Relaxed structures: KNbO3/PbZr0.75Sn0.25O3 on KNbO3(001)

Each layer is strained to the substrate's lattice, and an alloy is one ordered cell. In a superlattice, the layers' middles were held while the interfaces relaxed.

Bulk PbZr0.75Sn0.25O3, strained in its (001) plane, started from a⁻a⁻c⁺ tilts (PbZr0.75Sn0.25O3), relaxed in r2SCAN:
{"group": "P-1", "cell": {"a": 5.652, "b": 5.652, "c": 8.477, "alpha": 90.0, "beta": 90.02, "gamma": 90.0}, "sites": [["O", "2i", 0.0517, 0.9942, 0.2498], ["O", "2i", 0.1907, 0.6908, 0.9781], ["O", "2i", 0.2089, 0.7047, 0.5239], ["O", "2i", 0.2964, 0.2085, 0.5235], ["O", "2i", 0.3092, 0.1912, 0.9772], ["O", "2i", 0.4469, 0.4921, 0.2511], ["Pb", "2i", 0.0047, 0.516, 0.2513], ["Pb", "2i", 0.4951, 0.0172, 0.252], ["Sn", "1h", 0.5, 0.5, 0.5], ["Zr", "1a", 0, 0, 0], ["Zr", "1b", 0, 0, 0.5], ["Zr", "1e", 0.5, 0.5, 0]]}

Bulk PbZr0.75Sn0.25O3, strained in its (001) plane, started from a⁻a⁻c⁻ tilts (PbZr0.75Sn0.25O3), relaxed in r2SCAN:
{"group": "P-1", "cell": {"a": 5.652, "b": 5.652, "c": 8.489, "alpha": 90.29, "beta": 90.35, "gamma": 90.0}, "sites": [["O", "2i", 0.0298, 0.9691, 0.2497], ["O", "2i", 0.1873, 0.313, 0.0002], ["O", "2i", 0.2059, 0.7015, 0.5214], ["O", "2i", 0.3014, 0.2033, 0.4992], ["O", "2i", 0.3106, 0.8103, 0.9798], ["O", "2i", 0.4681, 0.5317, 0.2511], ["Pb", "2i", 0.0111, 0.5099, 0.2484], ["Pb", "2i", 0.4909, 0.9904, 0.2547], ["Sn", "1h", 0.5, 0.5, 0.5], ["Zr", "1a", 0, 0, 0], ["Zr", "1b", 0, 0, 0.5], ["Zr", "1e", 0.5, 0.5, 0]]}

A superlattice of the two layers (11 K, 11 Nb, 72 O, 13 Pb, 3 Sn and 10 Zr atoms), relaxed in r2SCAN:
120
Lattice="5.652 0 0 0 5.652 0 0.1375 -0.1674 49.5681" pbc="T T T"
Nb 5.64 0.001 0.011
O 0.021 0.022 1.961
K 2.829 0.025 1.997
O 2.8 2.784 2.04
K 5.655 2.854 2.004
Nb 5.655 0.12 4.023
O 1.411 1.372 4.014
O 4.25 1.376 3.998
Nb 2.825 2.949 3.976
O 1.405 4.209 3.997
O 4.24 4.214 3.982
K 2.827 0.026 6.008
O 5.648 -0.015 5.991
O 2.83 2.813 6.006
K 5.652 2.854 6.008
Nb 5.652 0 7.992
O 1.413 1.413 7.992
O 4.239 1.413 7.992
Nb 2.826 2.826 7.992
O 1.413 4.239 7.992
O 4.239 4.239 7.992
K 2.825 0 9.99
O 5.651 0 9.99
O 2.827 2.826 9.99
K 5.653 2.826 9.99
Nb 5.652 0 11.988
O 1.413 1.413 11.989
O 4.239 1.413 11.988
Nb 2.826 2.826 11.988
O 1.413 4.239 11.989
O 4.239 4.239 11.988
K 2.827 0 13.986
O 5.653 0 13.986
O 2.825 2.826 13.986
K 5.651 2.826 13.986
Nb 5.541 -0.001 15.98
O 1.452 1.408 15.981
O 4.281 1.411 15.988
Nb 2.712 2.826 15.988
O 1.453 4.239 15.979
O 4.28 4.236 15.984
K 2.833 0.002 17.969
O 5.668 -0.012 17.981
O 2.821 2.824 17.974
K 5.656 2.825 17.973
O 4.215 1.403 19.938
Nb 0.13 0.005 19.974
O 1.394 1.402 19.988
Nb 2.952 2.837 19.985
O 1.387 4.224 19.997
O 4.205 4.242 19.962
O 5.528 0.002 21.947
K 0.064 2.847 22
O 2.874 2.75 21.957
Pb 2.987 0.088 22.093
O 1.795 4.587 23.956
Zr 5.705 0.001 24.115
O 3.926 1.07 24.084
Zr 2.853 2.84 24.134
O 1.115 1.736 24.177
O 4.576 3.93 24.266
O 0.212 -0.072 26.233
Pb 0.076 2.849 26.218
Pb 2.795 0.018 26.271
O 2.702 2.799 26.251
O 3.963 4.493 28.215
O 4.528 1.665 28.312
Zr 5.684 -0.028 28.352
O 1.738 1.118 28.445
Sn 2.858 2.804 28.355
O 1.173 3.912 28.437
Pb 5.636 2.829 30.442
Pb 2.925 -0.1 30.476
O 3.051 2.922 30.463
O 5.512 5.462 30.475
O 1.124 1.692 32.418
Zr 5.705 -0.064 32.59
O 3.936 0.994 32.592
Zr 2.879 2.762 32.59
O 1.822 4.529 32.588
O 4.633 3.831 32.762
Pb 2.833 -0.014 34.699
O 0.238 0.091 34.71
O 2.71 2.568 34.722
Pb 0.118 2.697 34.752
O 4.038 4.399 36.653
Zr 5.726 -0.09 36.835
O 4.577 1.613 36.828
Sn 2.9 2.736 36.835
O 1.223 3.858 36.841
O 1.762 1.072 37.016
Pb 5.682 2.775 38.917
O 3.09 2.903 38.947
O 5.562 5.38 38.959
Pb 2.967 5.486 38.97
O 1.173 1.633 40.91
Zr 5.747 -0.118 41.08
O 3.981 0.942 41.076
Zr 2.923 2.709 41.071
O 1.864 4.473 41.074
O 4.681 3.774 41.238
Pb 2.871 -0.072 43.187
O 0.277 0.029 43.201
O 2.772 2.525 43.206
Pb 0.158 2.642 43.229
O 4.062 4.37 45.174
Zr 5.772 -0.143 45.339
O 4.651 1.585 45.314
Sn 2.944 2.679 45.305
O 1.245 3.779 45.321
O 1.848 0.98 45.471
Pb 5.714 2.731 47.407
O 3.107 2.825 47.386
Pb 2.992 5.435 47.425
O 5.662 5.364 47.443
O 4.266 1.061 49.421
O 1.369 1.343 49.351
O 1.664 4.267 49.424
Zr 2.951 2.66 49.51
O 4.57 3.95 49.531
